Relaxed structures: P4/mbm Ta3B2(110) on Pnma BeAl2O4(010)

3 cells of Ta3B2(110) on 2 of BeAl2O4(010), with [1-10] along [001]; the film is strained by +1.2% and −4.7% in the plane and +0.9% along its normal. The learned potential PET-MAD placed the film on the substrate, for up to three pairs of terminations. DFT then relaxed up to 6 Å on each side of the interface, with the rest of the substrate held and the rest of the film rigid, and the same atoms of each slab alone.

The strained slab of P4/mbm Ta3B2(110) alone (36 B and 54 Ta atoms), relaxed in r2SCAN+rVV10:
90
Lattice="8.8292 0 0 0 9.3773 0 0 0 25.6" pbc="T T F"
B 6.654 1.488 6.662
B 6.654 4.614 6.662
B 6.654 7.74 6.663
Ta 5.104 3.051 7.333
Ta 8.204 3.051 7.334
Ta 5.104 6.177 7.333
Ta 8.204 6.177 7.334
Ta 5.104 9.303 7.333
Ta 8.204 9.303 7.334
B 1.266 1.488 7.493
B 3.213 1.488 7.493
B 1.266 4.614 7.493
B 3.213 4.614 7.493
B 1.266 7.74 7.493
B 3.213 7.74 7.493
B 6.654 1.488 8.431
B 6.654 4.614 8.431
B 6.654 7.74 8.431
Ta 2.239 3.051 8.868
Ta 2.239 6.177 8.868
Ta 2.239 9.303 8.868
Ta 0.022 1.488 9.584
Ta 4.457 1.488 9.584
Ta 0.022 4.614 9.584
Ta 4.457 4.614 9.584
Ta 0.022 7.74 9.584
Ta 4.457 7.74 9.584
Ta 6.654 3.051 10.224
Ta 6.654 6.177 10.224
Ta 6.654 9.303 10.224
B 2.239 1.488 10.819
B 2.239 4.614 10.819
B 2.239 7.74 10.819
B 5.686 1.488 11.799
B 7.622 1.488 11.799
Ta 0.68 3.051 11.786
Ta 3.798 3.051 11.786
B 5.686 4.614 11.799
B 7.622 4.614 11.799
Ta 0.68 6.177 11.786
Ta 3.798 6.177 11.786
B 5.686 7.74 11.799
B 7.622 7.739 11.799
Ta 0.68 9.303 11.786
Ta 3.798 9.303 11.786
B 2.239 1.489 12.756
B 2.239 4.615 12.756
B 2.239 7.74 12.756
Ta 6.654 3.051 13.365
Ta 6.654 6.176 13.365
Ta 6.654 9.302 13.365
Ta 0.032 1.488 14
Ta 4.447 1.488 14
Ta 0.032 4.613 14
Ta 4.447 4.614 14
Ta 0.032 7.739 14
Ta 4.447 7.74 14
Ta 2.239 3.051 14.606
Ta 2.239 6.176 14.606
Ta 2.239 9.302 14.606
B 6.654 1.487 15.231
B 6.654 4.613 15.231
B 6.654 7.739 15.231
B 1.268 1.488 16.2
B 3.211 1.488 16.198
Ta 5.082 3.05 16.193
Ta 8.229 3.05 16.192
B 1.268 4.614 16.2
B 3.211 4.614 16.198
Ta 5.082 6.176 16.193
Ta 8.229 6.176 16.192
B 1.268 7.739 16.2
B 3.211 7.739 16.198
Ta 5.082 9.302 16.193
Ta 8.229 9.302 16.192
B 6.654 1.488 17.147
B 6.654 4.614 17.147
B 6.654 7.739 17.147
Ta 2.241 3.051 17.665
Ta 2.241 6.176 17.665
Ta 2.241 9.302 17.665
Ta 0.031 1.489 18.487
Ta 4.451 1.488 18.488
Ta 0.031 4.615 18.487
Ta 4.451 4.614 18.488
Ta 0.031 7.741 18.487
Ta 4.451 7.74 18.488
Ta 6.655 3.053 18.887
Ta 6.655 6.179 18.887
Ta 6.655 9.304 18.887
